Relaxed point defects in Be2CuGaTe4 (I-4)

Each is one defect in a periodic cell, named by the atoms that it adds and removes. Nearby atoms may have rearranged, and its site needn't be the most stable one. Unless it was free, the lattice is the bulk crystal's, which may come from another functional.

Cu in place of one Te atom (Be12Cu7Ga6Te23, charge -3), loosely relaxed in r2SCAN:
48
Lattice="2.9213 -8.764 -5.8209 2.9213 8.764 -5.8209 8.764 -2.9213 5.8209" pbc="T T T"
Be 5.844 -2.865 -8.73
Ga 8.348 0.259 -8.578
Te 10.211 -1.518 -7.267
Te 4.42 4.232 -7.264
Te 7.227 -4.182 -7.184
Te 4.523 -1.464 -7.197
Cu 7.255 1.843 -7.248
Cu 5.88 -5.882 -5.817
Be 3.017 -2.883 -5.822
Be 8.806 -2.84 -5.807
Cu 6.08 0.288 -5.814
Be 2.919 8.734 -5.814
Be 8.441 2.784 -5.685
Te 4.229 7.206 -4.475
Te 7.435 -7.334 -4.399
Te 4.258 -4.467 -4.406
Te 10.057 -4.393 -4.357
Te 13.333 -1.369 -4.426
Te 7.458 -1.332 -4.414
Te 10.032 1.411 -4.4
Te 4.268 1.462 -4.403
Te 7.405 4.48 -4.347
Be 8.714 -5.89 -2.913
Be 2.955 -5.831 -2.878
Ga 5.918 -2.978 -2.939
Ga 11.723 -2.864 -2.916
Be 2.958 -0.008 -2.926
Be 8.782 0.01 -2.857
Ga 11.642 2.892 -2.904
Ga 5.808 2.997 -2.859
Be 8.709 5.898 -2.84
Te 10.229 -7.152 -1.413
Te 7.196 -4.722 -1.361
Te 4.38 -1.354 -1.445
Te 10.136 -1.352 -1.367
Te 1.512 1.312 -1.428
Te 7.333 1.352 -1.406
Te 10.162 4.537 -1.404
Cu 8.751 -8.748 -0.01
Cu 8.693 -3.049 -0.028
Cu 2.926 -2.936 -0.047
Be 5.845 0.003 0.008
Be 11.671 0.018 0.015
Cu 8.734 2.955 0.032
Te 10.379 -4.363 1.418
Te 7.166 -1.545 1.409
Te 10.335 1.517 1.445
Ga 8.752 -0.025 2.91

Cu in place of one Te atom (Be12Cu7Ga6Te23, charge -2, atomic moments summing to 0.6 μB), loosely relaxed in r2SCAN:
48
Lattice="2.9213 -8.764 -5.8209 2.9213 8.764 -5.8209 8.764 -2.9213 5.8209" pbc="T T T"
Be 5.861 -2.87 -8.751
Be 5.91 2.849 -8.727
Ga 8.286 0.371 -8.63
Te 10.165 -1.47 -7.283
Te 4.477 4.19 -7.259
Te 7.265 -4.21 -7.214
Te 4.506 -1.455 -7.223
Cu 7.183 1.822 -7.137
Cu 5.887 -5.861 -5.831
Be 2.997 -2.884 -5.82
Be 8.82 -2.849 -5.831
Cu 5.977 0.173 -5.754
Be 2.937 2.934 -5.812
Be 8.498 2.798 -5.675
Te 4.238 7.217 -4.486
Te 7.443 -7.302 -4.402
Te 4.285 -4.441 -4.403
Te 10.082 -4.391 -4.369
Te 7.452 -1.392 -4.394
Te 13.279 -1.409 -4.439
Te 10.074 1.43 -4.392
Te 4.265 1.461 -4.376
Te 7.411 4.475 -4.34
Be 8.722 -5.862 -2.906
Ga 5.887 -2.952 -2.918
Ga 11.705 -2.882 -2.934
Be 2.938 -0.007 -2.905
Be 8.789 0.016 -2.874
Ga 11.667 2.868 -2.857
Ga 5.831 2.985 -2.884
Be 8.689 5.923 -2.833
Te 10.236 -7.162 -1.415
Te 7.19 -4.644 -1.37
Te 4.385 -1.357 -1.426
Te 10.183 -1.366 -1.382
Te 1.488 1.324 -1.408
Te 7.33 1.362 -1.416
Te 10.152 4.533 -1.422
Cu 8.742 -8.751 -0.026
Cu 8.71 -3.018 -0.021
Cu 2.934 -2.947 -0.033
Be 5.854 0.015 0.017
Cu 8.744 2.951 0.018
Be 11.657 5.79 0
Te 10.359 -4.375 1.426
Te 7.177 -1.521 1.42
Te 10.344 1.512 1.421
Ga 8.769 -0.013 2.898

Cu in place of one Ga atom (Be12Cu7Ga5Te24, charge -2), relaxed in r2SCAN:
48
Lattice="2.9213 -8.764 -5.8209 2.9213 8.764 -5.8209 8.764 -2.9213 5.8209" pbc="T T T"
Be 5.878 -2.95 -8.673
Be 5.838 2.928 -8.705
Te 7.314 -4.278 -7.278
Te 4.404 -1.58 -7.241
Te 10.244 -1.588 -7.249
Te 7.281 1.579 -7.22
Te 4.404 4.263 -7.214
Cu 5.857 -5.802 -5.853
Be 8.702 -2.936 -5.848
Cu 5.799 0.016 -5.805
Cu 11.668 -0.01 -5.829
Be 2.941 2.864 -5.776
Te 7.43 -7.267 -4.433
Te 4.251 -4.422 -4.403
Te 10.107 -4.418 -4.438
Te 7.421 -1.411 -4.413
Te 13.265 -1.434 -4.403
Te 10.092 1.419 -4.405
Te 4.285 1.464 -4.365
Te 7.412 4.38 -4.368
Te 4.27 7.262 -4.406
Be 2.958 0.036 -2.956
Ga 5.846 -8.749 -2.923
Be 8.77 -5.836 -2.929
Ga 5.842 -2.899 -2.93
Ga 11.664 -2.935 -2.905
Be 8.721 0.018 -2.851
Cu 5.849 2.923 -2.918
Ga 11.68 2.904 -2.915
Be 8.747 5.809 -2.948
Te 7.299 1.361 -1.453
Te 10.195 -7.193 -1.425
Te 7.331 -4.504 -1.442
Te 4.36 -1.332 -1.427
Te 10.194 -1.343 -1.419
Te 1.492 1.346 -1.419
Te 10.198 4.489 -1.41
Be 5.831 -5.787 0.041
Be 11.683 -5.843 0.002
Cu 2.968 -2.934 0.007
Cu 8.759 -2.928 -0.014
Be 0.012 -0.007 0.002
Be 5.904 0.019 -0.035
Cu 8.762 2.868 -0.017
Te 10.34 -4.355 1.413
Te 7.186 -1.502 1.42
Te 10.371 1.497 1.42
Ga 8.782 0 2.882

Cu in place of one Ga atom (Be12Cu7Ga5Te24, charge -1, atomic moments summing to 0.8 μB), relaxed in r2SCAN:
48
Lattice="2.9213 -8.764 -5.8209 2.9213 8.764 -5.8209 8.764 -2.9213 5.8209" pbc="T T T"
Be 5.882 -2.956 -8.698
Be 5.843 2.925 -8.715
Te 7.315 -4.296 -7.259
Te 4.412 -1.579 -7.237
Te 10.244 -1.579 -7.238
Te 7.274 1.582 -7.22
Te 4.407 4.261 -7.222
Cu 5.859 -5.809 -5.835
Be 8.719 -2.937 -5.85
Cu 5.802 0.02 -5.805
Cu 11.673 -0.002 -5.823
Be 2.94 2.867 -5.812
Te 7.424 -7.272 -4.419
Te 4.255 -4.421 -4.405
Te 10.109 -4.42 -4.418
Te 7.414 -1.411 -4.415
Te 13.269 -1.429 -4.406
Te 10.088 1.425 -4.408
Te 4.276 1.464 -4.354
Te 7.416 4.38 -4.36
Te 4.274 7.255 -4.402
Be 2.949 0.023 -2.951
Ga 5.841 -8.754 -2.915
Be 8.768 -5.842 -2.919
Ga 5.844 -2.909 -2.927
Ga 11.676 -2.924 -2.913
Be 8.718 0.031 -2.879
Cu 5.849 2.927 -2.935
Ga 11.682 2.909 -2.921
Be 8.744 5.823 -2.942
Te 10.198 -7.195 -1.422
Te 7.335 -4.498 -1.435
Te 4.36 -1.345 -1.42
Te 10.18 -1.342 -1.426
Te 1.498 1.347 -1.417
Te 7.295 1.375 -1.434
Te 10.202 4.487 -1.412
Be 5.83 -5.788 0.015
Be 11.686 -5.845 -0.004
Cu 2.961 -2.938 0.007
Cu 8.763 -2.924 -0.01
Be 0.015 -0.006 -0.007
Be 5.887 0.016 -0.032
Cu 8.761 2.879 -0.013
Te 10.341 -4.354 1.409
Te 7.188 -1.504 1.418
Te 10.367 1.485 1.413
Ga 8.774 -0.006 2.891

Be in place of one Te atom (Be13Cu6Ga6Te23, charge +2), loosely relaxed in r2SCAN:
48
Lattice="2.9213 -8.764 -5.8209 2.9213 8.764 -5.8209 8.764 -2.9213 5.8209" pbc="T T T"
Be 5.882 -3.017 -8.802
Be 6.135 0.034 -8.546
Ga 8.465 0.181 -8.154
Te 4.457 -1.558 -7.336
Te 7.291 -4.296 -7.23
Te 4.429 4.327 -7.18
Te 10.249 -1.549 -7.122
Cu 6.211 0.005 -6.255
Cu 5.908 -5.878 -5.772
Be 8.789 -2.963 -5.786
Be 2.976 2.876 -5.823
Be 2.932 -2.893 -5.736
Te 4.476 1.39 -4.591
Te 7.457 -1.391 -4.458
Te 10.08 -4.502 -4.408
Te 4.325 -4.375 -4.409
Te 4.329 7.263 -4.371
Te 13.392 -1.508 -4.288
Te 10.169 1.458 -4.312
Te 7.442 4.492 -4.316
Te 7.258 -7.33 -4.17
Be 2.615 -5.448 -3.168
Be 3.044 0.065 -2.985
Be 8.729 -5.892 -2.861
Ga 11.531 -2.944 -2.913
Ga 5.837 -2.818 -2.891
Be 8.717 0.042 -2.859
Ga 5.86 2.895 -2.911
Te 1.584 1.364 -1.452
Te 10.273 -7.159 -1.385
Te 7.317 -4.463 -1.427
Te 4.378 -1.257 -1.399
Te 10.176 -1.322 -1.404
Te 10.192 4.55 -1.367
Te 7.288 1.35 -1.347
Cu 3.067 -2.929 -0.064
Be 0.136 -0.039 -0.078
Cu 8.757 -8.666 -0.021
Cu 8.738 -2.891 0.02
Cu 8.798 2.9 -0.002
Be 5.775 0.051 0.147
Be 6.197 -5.493 0.382
Te 10.379 -4.28 1.413
Te 10.376 1.44 1.375
Te 7.179 -1.462 1.457
Ga 8.808 -0.003 2.917
Ga 8.809 -5.726 2.966
Be 5.856 -2.82 2.987

Be in place of one Te atom (Be13Cu6Ga6Te23, charge +4), relaxed in r2SCAN:
48
Lattice="2.9213 -8.764 -5.8209 2.9213 8.764 -5.8209 8.764 -2.9213 5.8209" pbc="T T T"
Be 5.824 -2.929 -8.804
Te 4.332 -1.554 -7.355
Te 7.273 -4.269 -7.255
Te 10.288 -1.494 -7.186
Te 4.432 4.371 -7.211
Be 6.656 -2.043 -6.559
Cu 5.801 -5.812 -5.829
Be 8.83 -2.911 -5.813
Cu 5.613 -0.316 -5.588
Te 13.279 -1.363 -4.462
Te 4.297 1.501 -4.466
Te 7.441 -7.169 -4.446
Te 4.258 -4.36 -4.438
Te 10.133 -4.39 -4.415
Te 10.186 1.53 -4.39
Te 7.435 4.593 -4.408
Te 4.201 7.329 -4.438
Te 7.484 -1.405 -4.323
Ga 6.153 -9.048 -3.269
Be 2.532 -5.441 -3.227
Ga 6.01 2.9 -3.053
Ga 11.596 -2.713 -3.027
Be 8.789 -5.797 -2.891
Be 2.927 0.09 -2.94
Ga 5.719 -2.892 -2.829
Be 8.874 0.221 -2.844
Te 7.316 -4.448 -1.466
Te 1.505 1.421 -1.464
Te 10.218 -7.114 -1.445
Te 10.177 -1.27 -1.412
Te 4.346 -1.211 -1.423
Te 7.371 1.441 -1.401
Te 10.215 4.596 -1.414
Cu 8.803 -8.647 -0.019
Be 11.644 -5.794 0.021
Cu 8.733 -2.869 -0.025
Cu 2.939 -2.781 -0.024
Be 5.878 0.076 -0.022
Be 11.703 0.07 -0.047
Cu 8.822 3.008 -0.015
Be 6.193 -5.439 0.346
Te 10.363 -4.244 1.377
Te 7.191 -1.414 1.389
Te 10.358 1.524 1.368
Ga 8.82 -5.686 2.933
Be 5.913 -2.815 2.931
Ga 8.769 0.062 2.876
Be 8.797 -2.814 5.746

Be in place of one Te atom (Be13Cu6Ga6Te23, charge -2), loosely relaxed in r2SCAN:
48
Lattice="2.9213 -8.764 -5.8209 2.9213 8.764 -5.8209 8.764 -2.9213 5.8209" pbc="T T T"
Be 5.849 -0.028 -11.593
Be 5.809 -2.889 -8.742
Ga 8.497 0.287 -8.474
Be 7.566 2.078 -7.468
Te 7.223 -4.248 -7.217
Te 4.434 -1.517 -7.232
Te 10.212 -1.547 -7.245
Te 4.428 4.219 -7.221
Cu 5.813 -5.886 -5.852
Be 8.768 -2.875 -5.832
Cu 11.677 -0.038 -5.804
Cu 5.822 5.825 -5.786
Cu 6.87 1.046 -5.672
Be 8.451 2.611 -5.531
Te 7.381 -7.371 -4.473
Te 4.175 -4.432 -4.517
Te 7.404 -1.338 -4.471
Te 4.348 1.399 -4.481
Te 10.021 -4.425 -4.383
Te 13.3 -1.41 -4.376
Te 4.277 7.288 -4.361
Te 10.135 1.379 -4.294
Te 7.404 4.429 -4.307
Be 8.65 -5.948 -2.97
Ga 5.795 -2.967 -3.043
Be 2.924 -0.034 -2.992
Ga 11.698 -2.953 -2.946
Be 8.776 -0.062 -2.861
Ga 5.786 2.937 -2.88
Be 3.058 -5.858 -2.837
Ga 11.687 2.884 -2.818
Be 8.72 5.86 -2.824
Te 10.15 -7.229 -1.469
Te 6.972 -4.821 -1.481
Te 4.324 -1.406 -1.475
Te 1.473 1.301 -1.477
Te 10.136 -1.472 -1.385
Te 7.313 1.318 -1.417
Te 10.179 4.505 -1.367
Be 11.671 -5.83 -0.104
Cu 8.569 -3.143 -0.086
Be 5.803 -0.04 -0.041
Be 11.675 -0.05 -0.004
Cu 8.711 2.916 0.023
Te 10.281 -4.412 1.373
Te 7.127 -1.575 1.37
Te 10.325 1.464 1.4
Ga 8.719 -0.053 2.85

Be in place of one Te atom (Be13Cu6Ga6Te23, charge +3, atomic moments summing to 0.7 μB), loosely relaxed in r2SCAN:
48
Lattice="2.9213 -8.764 -5.8209 2.9213 8.764 -5.8209 8.764 -2.9213 5.8209" pbc="T T T"
Be 5.828 -2.894 -8.875
Ga 8.557 -0.063 -8.495
Te 4.396 -1.516 -7.374
Te 7.27 -4.16 -7.231
Te 10.37 -1.569 -7.193
Te 4.424 4.312 -7.239
Be 7.116 -1.449 -7.077
Cu 5.857 -5.806 -5.789
Be 8.902 -2.902 -5.797
Cu 5.765 -0.191 -5.742
Te 4.265 -4.331 -4.461
Te 4.332 1.484 -4.478
Te 4.297 7.245 -4.506
Te 10.108 -4.446 -4.389
Te 7.509 -1.382 -4.392
Te 13.312 -1.43 -4.442
Te 10.171 1.483 -4.383
Te 7.435 4.523 -4.399
Te 7.243 -7.28 -4.234
Be 2.559 -5.472 -3.258
Ga 11.6 -2.792 -2.995
Be 2.94 0.096 -2.952
Be 8.723 -5.848 -2.889
Ga 5.763 -2.847 -2.894
Be 8.773 0.176 -2.855
Ga 5.903 2.974 -2.949
Te 7.304 -4.432 -1.461
Te 1.53 1.427 -1.451
Te 10.219 -7.118 -1.427
Te 10.157 -1.278 -1.431
Te 4.343 -1.234 -1.434
Te 7.275 1.428 -1.358
Te 10.21 4.559 -1.421
Cu 2.992 -2.889 -0.102
Be 0.073 0.03 -0.069
Cu 8.826 -8.701 0.007
Be 11.684 -5.757 -0.02
Cu 8.73 -2.86 -0.017
Be 11.693 0.024 -0.047
Cu 8.8 2.972 -0.023
Be 5.761 0.074 0.076
Be 6.183 -5.491 0.324
Te 10.363 -4.247 1.375
Te 7.174 -1.414 1.405
Te 10.352 1.498 1.361
Ga 8.821 -5.722 2.918
Be 5.913 -2.861 2.898
Ga 8.769 0.052 2.892

Be in place of one Te atom (Be13Cu6Ga6Te23, charge -1, atomic moments summing to 0.6 μB), loosely relaxed in r2SCAN:
48
Lattice="2.9213 -8.764 -5.8209 2.9213 8.764 -5.8209 8.764 -2.9213 5.8209" pbc="T T T"
Be 5.81 -2.901 -8.733
Ga 8.491 0.259 -8.626
Be 7.571 1.954 -7.443
Te 10.17 -1.5 -7.259
Te 7.231 -4.248 -7.211
Te 4.442 -1.524 -7.224
Te 4.428 4.204 -7.211
Cu 5.831 -5.896 -5.858
Be 8.765 -2.87 -5.832
Cu 11.667 -0.023 -5.826
Cu 5.826 5.818 -5.798
Be 2.922 8.73 -5.81
Cu 6.811 1.063 -5.607
Be 8.428 2.656 -5.542
Te 7.406 -7.358 -4.476
Te 4.222 -4.453 -4.484
Te 4.35 1.407 -4.461
Te 10.033 -4.425 -4.392
Te 7.408 -1.356 -4.445
Te 13.269 -1.441 -4.393
Te 4.253 7.265 -4.401
Te 10.119 1.381 -4.327
Te 7.385 4.446 -4.297
Be 8.668 -5.929 -2.96
Ga 5.796 -2.94 -2.999
Be 2.937 -0.038 -2.98
Be 2.944 -5.854 -2.923
Ga 11.676 -2.971 -2.916
Be 8.779 -0.055 -2.855
Ga 5.792 2.937 -2.856
Ga 11.681 2.884 -2.852
Be 8.711 5.886 -2.831
Te 10.167 -7.223 -1.463
Te 7.022 -4.761 -1.459
Te 4.327 -1.399 -1.452
Te 1.477 1.304 -1.478
Te 10.146 -1.459 -1.376
Te 7.32 1.316 -1.408
Te 10.167 4.496 -1.386
Be 11.678 -5.848 -0.089
Cu 8.611 -3.114 -0.06
Be 11.674 -0.057 0.012
Be 5.827 -0.048 -0.031
Cu 8.72 2.911 0.025
Te 10.302 -4.417 1.38
Te 7.142 -1.572 1.381
Te 10.333 1.467 1.404
Ga 8.729 -0.049 2.852

Ga in place of one Te atom (Be12Cu6Ga7Te23, charge +1), relaxed in r2SCAN:
48
Lattice="2.9213 -8.764 -5.8209 2.9213 8.764 -5.8209 8.764 -2.9213 5.8209" pbc="T T T"
Be 5.868 -2.937 -8.776
Ga 8.54 0.018 -8.653
Te 4.441 -1.541 -7.311
Te 7.271 -4.252 -7.227
Te 10.245 -1.542 -7.236
Te 4.428 4.276 -7.23
Ga 7.601 1.369 -6.77
Cu 5.871 -5.872 -5.844
Be 8.81 -2.919 -5.848
Cu 5.761 -0.114 -5.685
Be 8.716 2.993 -5.578
Te 4.272 -4.416 -4.46
Te 4.258 7.225 -4.464
Te 7.35 -7.32 -4.362
Te 10.068 -4.442 -4.402
Te 13.256 -1.468 -4.45
Te 7.483 -1.42 -4.409
Te 10.152 1.433 -4.358
Te 4.298 1.502 -4.426
Te 7.418 4.513 -4.318
Be 2.555 -5.547 -3.249
Be 8.706 -5.88 -2.914
Ga 5.794 -2.911 -2.895
Ga 11.63 -2.913 -2.942
Be 2.937 0.021 -2.942
Be 8.777 0.038 -2.866
Ga 5.869 2.965 -2.872
Te 1.5 1.353 -1.452
Te 10.21 -7.172 -1.441
Te 7.221 -4.57 -1.411
Te 10.174 -1.366 -1.405
Te 4.347 -1.311 -1.429
Te 7.315 1.35 -1.395
Te 10.188 4.518 -1.407
Cu 8.773 -8.74 -0.023
Be 11.696 -5.809 -0.046
Cu 8.705 -2.964 -0.032
Cu 2.966 -2.912 -0.026
Be 0.047 -0.026 -0.038
Be 5.816 0.019 0.035
Be 11.666 0.005 -0.022
Cu 8.755 2.933 -0.004
Te 10.36 -4.329 1.373
Te 7.178 -1.491 1.403
Te 10.347 1.498 1.385
Ga 8.786 -5.772 2.915
Ga 8.769 0.005 2.873
Be 5.864 -2.848 2.962

Ga in place of one Te atom (Be12Cu6Ga7Te23, charge -1), relaxed in r2SCAN:
48
Lattice="2.9213 -8.764 -5.8209 2.9213 8.764 -5.8209 8.764 -2.9213 5.8209" pbc="T T T"
Be 5.894 -2.927 -8.791
Be 5.83 2.881 -8.694
Ga 8.518 0.155 -8.498
Te 4.429 -1.577 -7.314
Te 10.234 -1.568 -7.26
Ga 7.357 1.978 -7.283
Te 4.413 4.281 -7.265
Te 7.282 -4.269 -7.24
Be 8.822 -2.932 -5.852
Cu 5.87 -5.866 -5.832
Be 2.944 -2.929 -5.848
Cu 11.675 -0.017 -5.845
Be 2.946 8.729 -5.805
Be 8.68 2.836 -5.698
Cu 5.684 -0.21 -5.635
Te 7.388 -7.329 -4.381
Te 4.25 -4.44 -4.436
Te 10.101 -4.443 -4.407
Te 7.487 -1.436 -4.42
Te 13.283 -1.421 -4.445
Te 10.126 1.427 -4.398
Te 4.297 1.476 -4.432
Te 7.464 4.462 -4.375
Te 4.297 7.256 -4.425
Ga 5.847 -2.956 -2.951
Ga 11.695 -2.9 -2.978
Be 8.729 -5.883 -2.938
Be 2.94 -0.007 -2.939
Be 8.802 0.015 -2.897
Ga 11.68 2.924 -2.901
Ga 5.89 2.968 -2.912
Be 8.758 5.884 -2.861
Te 4.378 -1.357 -1.452
Te 10.202 -7.199 -1.441
Te 7.261 -4.578 -1.426
Te 10.205 -1.371 -1.421
Te 1.503 1.329 -1.439
Te 7.336 1.333 -1.425
Te 10.2 4.516 -1.413
Cu 8.733 -2.971 -0.046
Cu 2.946 -2.936 -0.018
Be 5.829 0.011 0.014
Be 11.701 0.019 -0.044
Cu 8.772 2.915 -0.017
Te 10.358 -4.358 1.381
Te 7.188 -1.508 1.393
Te 10.359 1.48 1.387
Ga 8.775 -0.014 2.881

Ga in place of one Te atom (Be12Cu6Ga7Te23, charge -3), loosely relaxed in r2SCAN:
48
Lattice="2.9213 -8.764 -5.8209 2.9213 8.764 -5.8209 8.764 -2.9213 5.8209" pbc="T T T"
Be 5.859 -0.043 -11.599
Be 5.839 -2.904 -8.763
Be 5.873 2.806 -8.597
Ga 8.473 0.269 -8.429
Te 7.253 -4.267 -7.256
Te 10.237 -1.583 -7.294
Te 4.38 -1.606 -7.25
Te 4.43 4.255 -7.228
Ga 7.214 1.792 -7.033
Cu 5.831 0.124 -6.014
Be 8.769 -2.869 -5.87
Cu 5.871 -5.877 -5.802
Be 2.942 -2.972 -5.805
Cu 11.677 -0.063 -5.832
Be 8.758 2.863 -5.835
Te 7.377 -1.31 -4.556
Te 7.454 -7.329 -4.405
Te 4.248 -4.484 -4.378
Te 10.054 -4.408 -4.423
Te 13.305 -1.419 -4.405
Te 4.242 1.423 -4.436
Te 10.116 1.431 -4.438
Te 7.49 4.431 -4.421
Te 4.277 7.265 -4.385
Ga 5.966 -2.969 -2.968
Ga 11.698 -2.928 -2.96
Be 8.767 0.013 -2.98
Ga 5.851 2.959 -2.975
Be 8.755 -5.893 -2.928
Be 2.964 -0.023 -2.904
Ga 11.682 2.874 -2.89
Be 8.748 5.856 -2.879
Te 10.185 -1.327 -1.466
Te 7.331 1.344 -1.468
Te 10.195 -7.224 -1.421
Te 7.405 -4.597 -1.373
Te 4.394 -1.367 -1.44
Te 1.507 1.304 -1.413
Te 10.208 4.511 -1.417
Cu 2.939 -2.917 0.012
Cu 8.808 -2.946 -0.025
Be 5.849 0.012 -0.007
Be 11.673 0.017 -0.019
Cu 8.732 2.939 -0.025
Te 10.377 -4.375 1.432
Te 7.199 -1.531 1.389
Te 10.312 1.493 1.399
Ga 8.764 -0.041 2.917

Ga in place of one Te atom (Be12Cu6Ga7Te23, charge -2, atomic moments summing to 0.5 μB), loosely relaxed in r2SCAN:
48
Lattice="2.9213 -8.764 -5.8209 2.9213 8.764 -5.8209 8.764 -2.9213 5.8209" pbc="T T T"
Be 5.859 -2.908 -8.779
Be 5.817 2.774 -8.587
Ga 8.53 0.248 -8.46
Te 7.268 -4.27 -7.26
Te 4.399 -1.597 -7.265
Te 10.242 -1.583 -7.277
Te 4.426 4.259 -7.226
Ga 7.241 1.785 -7.06
Cu 5.823 0.089 -5.969
Be 8.783 -2.893 -5.868
Cu 5.874 -5.867 -5.811
Be 2.947 -2.971 -5.806
Cu 11.678 -0.052 -5.827
Be 8.743 2.878 -5.814
Be 2.943 8.716 -5.783
Te 7.401 -1.368 -4.507
Te 7.441 -7.323 -4.4
Te 4.254 -4.491 -4.368
Te 10.07 -4.419 -4.423
Te 13.278 -1.448 -4.407
Te 4.258 1.432 -4.438
Te 10.129 1.45 -4.437
Te 7.483 4.437 -4.401
Te 4.297 7.27 -4.393
Ga 5.88 -2.942 -2.974
Ga 11.681 -2.939 -2.955
Be 8.776 0.022 -2.971
Ga 5.859 2.953 -2.965
Be 8.75 -5.877 -2.933
Be 2.945 -0.013 -2.915
Ga 11.687 2.888 -2.887
Be 8.757 5.861 -2.87
Te 10.193 -1.34 -1.459
Te 7.333 1.34 -1.461
Te 10.197 -7.22 -1.416
Te 7.337 -4.531 -1.43
Te 4.391 -1.362 -1.44
Te 1.501 1.321 -1.415
Te 10.21 4.508 -1.414
Cu 2.947 -2.924 0.011
Cu 8.789 -2.95 -0.036
Be 5.857 0.013 0.002
Be 11.678 0.015 -0.02
Cu 8.741 2.931 -0.028
Te 10.368 -4.375 1.411
Te 7.206 -1.52 1.395
Te 10.323 1.49 1.392
Ga 8.768 -0.024 2.902

Ga in place of one Cu atom (Be12Cu5Ga7Te24, charge +2), loosely relaxed in r2SCAN:
48
Lattice="2.9213 -8.764 -5.8209 2.9213 8.764 -5.8209 8.764 -2.9213 5.8209" pbc="T T T"
Be 5.899 -2.955 -8.754
Be 5.78 2.938 -8.744
Te 4.358 -1.611 -7.282
Te 7.326 1.596 -7.283
Te 7.279 -4.287 -7.234
Te 10.273 -1.58 -7.233
Te 4.404 4.273 -7.242
Be 8.792 -2.944 -5.867
Cu 5.84 -5.859 -5.827
Ga 5.844 -0.008 -5.846
Be 8.79 2.938 -5.757
Cu 5.838 5.827 -5.825
Te 7.422 -7.264 -4.407
Te 4.251 -4.447 -4.413
Te 10.096 -4.423 -4.406
Te 7.435 -1.469 -4.371
Te 13.277 -1.421 -4.439
Te 10.114 1.422 -4.405
Te 4.249 1.455 -4.374
Te 7.439 4.437 -4.411
Te 4.254 7.254 -4.427
Ga 5.894 -8.846 -2.981
Ga 11.64 -2.843 -2.983
Be 8.758 -5.846 -2.891
Ga 5.75 -2.965 -2.859
Be 2.89 -0.054 -2.878
Be 8.781 0.061 -2.879
Ga 5.931 2.965 -2.874
Te 10.21 -7.18 -1.42
Te 7.315 -4.5 -1.414
Te 4.343 -1.339 -1.39
Te 10.173 -1.347 -1.417
Te 1.495 1.341 -1.422
Te 7.335 1.343 -1.389
Te 10.2 4.493 -1.41
Cu 8.767 -8.751 -0.012
Cu 8.744 -2.923 -0.002
Be 0.008 -0.008 -0.015
Be 5.845 -0.003 0.025
Be 11.67 0.026 -0.046
Cu 8.776 2.923 0.004
Be 11.649 -5.868 0.062
Te 10.331 -4.344 1.408
Te 7.184 -1.495 1.417
Te 10.355 1.484 1.415
Ga 8.755 -5.832 2.909
Be 5.869 -2.918 2.925
Ga 8.762 -0.01 2.905

Ga in place of one Be atom (Be11Cu6Ga7Te24, charge +1), loosely relaxed in r2SCAN:
48
Lattice="2.9213 -8.764 -5.8209 2.9213 8.764 -5.8209 8.764 -2.9213 5.8209" pbc="T T T"
Be 5.838 -2.929 -8.722
Ga 5.838 2.927 -8.727
Te 7.288 -4.268 -7.25
Te 4.401 -1.564 -7.253
Te 10.244 -1.596 -7.248
Te 7.347 1.498 -7.151
Te 4.338 4.354 -7.145
Cu 5.87 -5.87 -5.862
Be 8.762 -2.932 -5.815
Cu 5.823 -0.036 -5.794
Te 4.352 -4.349 -4.492
Te 13.177 -1.495 -4.502
Te 7.426 -7.273 -4.416
Te 10.085 -4.445 -4.418
Te 7.448 -1.425 -4.399
Te 4.263 1.418 -4.405
Te 10.111 1.421 -4.401
Te 7.429 4.415 -4.408
Te 4.247 7.27 -4.404
Ga 5.872 -8.793 -2.952
Be 8.754 -5.853 -2.903
Ga 11.626 -2.951 -2.905
Ga 5.882 -2.883 -2.88
Be 2.926 0.002 -2.901
Be 8.768 0.011 -2.889
Ga 5.85 2.914 -2.922
Te 10.197 -7.187 -1.421
Te 7.333 -4.504 -1.414
Te 4.359 -1.339 -1.413
Te 10.197 -1.341 -1.409
Te 1.481 1.339 -1.424
Te 7.328 1.343 -1.415
Te 10.183 4.491 -1.423
Cu 8.728 -8.744 -0.048
Be 5.877 -5.817 0.04
Be 11.667 -5.815 -0.028
Cu 2.947 -2.892 0.029
Cu 8.759 -2.922 -0.006
Be 0.018 -0.029 -0.034
Be 5.852 -0.002 0.006
Be 11.659 -0.023 0.046
Cu 8.763 2.908 -0.002
Te 10.356 -4.34 1.405
Te 7.178 -1.502 1.411
Te 10.334 1.488 1.426
Ga 8.738 -5.802 2.867
Be 5.845 -2.92 2.913
Ga 8.75 -0.009 2.904
